Relaxed structures from a DFT study of BF3 adsorbed on 4H-SiC(0001), with one H on each top Si atom

They can include metastable forms and reference structures, such as a clean host or a free molecule. Learned potentials proposed many of the starting structures, and made any amorphous part.

A slab (BC48F3H24Si48), relaxed in r2SCAN+rVV10 with the first 36 atoms held:
124
Lattice="10.6518 0 0 -5.3259 9.2248 0 0 0 28" pbc="T T F"
H 0 0 5
H 5.326 0 5
H 2.663 1.537 5
H 7.989 1.537 5
H 0 3.075 5
H 5.326 3.075 5
H -2.663 4.612 5
H 2.663 4.612 5
H 0 6.15 5
H 5.326 6.15 5
H -2.663 7.687 5
H 2.663 7.687 5
C 0 0 6.098
C 5.326 0 6.098
C 2.663 1.537 6.098
C 7.989 1.537 6.098
C 0 3.075 6.098
C 5.326 3.075 6.098
C -2.663 4.612 6.098
C 2.663 4.612 6.098
C 0 6.15 6.098
C 5.326 6.15 6.098
C -2.663 7.687 6.098
C 2.663 7.687 6.098
Si 3.551 0 6.729
Si 8.877 0 6.729
Si 0.888 1.537 6.729
Si 6.213 1.537 6.729
Si -1.775 3.075 6.729
Si 3.551 3.075 6.729
Si 0.888 4.612 6.729
Si 6.213 4.612 6.729
Si -1.775 6.15 6.729
Si 3.551 6.15 6.729
Si -4.438 7.687 6.729
Si 0.888 7.687 6.729
C 3.551 0 8.617
C 8.877 0 8.617
C 0.888 1.537 8.617
C 6.214 1.537 8.617
C -1.775 3.075 8.617
C 3.551 3.075 8.617
C 0.888 4.612 8.617
C 6.214 4.612 8.617
C -1.775 6.15 8.617
C 3.551 6.15 8.617
C -4.438 7.687 8.617
C 0.888 7.687 8.617
Si 0 -0.001 9.246
Si 5.326 0 9.246
Si 2.663 1.537 9.246
Si 7.989 1.537 9.245
Si 0 3.074 9.245
Si 5.326 3.075 9.246
Si -2.663 4.612 9.245
Si 2.663 4.612 9.246
Si 0 6.15 9.245
Si 5.326 6.15 9.245
Si -2.663 7.687 9.245
Si 2.663 7.687 9.246
C 0 -0.001 11.129
C 5.326 0 11.129
C 2.663 1.537 11.13
C 7.989 1.537 11.129
C 0.001 3.074 11.129
C 5.326 3.074 11.129
C -2.663 4.612 11.129
C 2.663 4.612 11.129
C 0.001 6.15 11.129
C 5.326 6.149 11.129
C -2.663 7.687 11.129
C 2.663 7.687 11.13
Si 1.776 0 11.765
Si 7.101 -0.001 11.764
Si -0.887 1.537 11.764
Si 4.438 1.537 11.765
Si 1.776 3.074 11.765
Si 7.101 3.073 11.761
Si -0.886 4.612 11.761
Si 4.438 4.612 11.764
Si 1.776 6.149 11.765
Si -3.551 6.15 11.761
Si -0.887 7.687 11.764
Si 4.439 7.687 11.765
C 7.102 0 13.656
C -0.887 1.536 13.655
C 4.439 1.537 13.657
C 1.775 3.074 13.657
C 7.101 3.073 13.654
C -0.886 4.612 13.654
C 4.438 4.612 13.655
C 1.775 6.149 13.657
C -3.551 6.15 13.653
C -0.887 7.687 13.656
C 4.439 7.686 13.657
C -3.55 9.224 13.657
Si 0 -0.001 14.274
Si 5.326 0 14.274
Si 2.663 1.537 14.274
Si 7.99 1.536 14.274
Si 0 3.073 14.274
Si 5.325 3.075 14.274
Si -2.663 4.612 14.25
Si 2.663 4.612 14.274
Si 5.326 6.149 14.274
Si 0 6.15 14.274
Si -2.662 7.687 14.274
Si 2.663 7.687 14.274
H -2.663 4.613 15.742
H 0 0 15.764
H 2.663 1.537 15.764
H 7.99 1.541 15.764
H -0.005 3.076 15.764
H 5.33 3.078 15.764
H 2.664 4.612 15.764
H -0.005 6.147 15.764
H 5.331 6.146 15.764
H -2.663 7.681 15.764
H 2.663 7.687 15.764
H 0 9.224 15.764
F 7.358 3.374 18.07
B 7.978 4.532 18.073
F -1.361 4.574 18.098
F 7.285 5.648 18.115
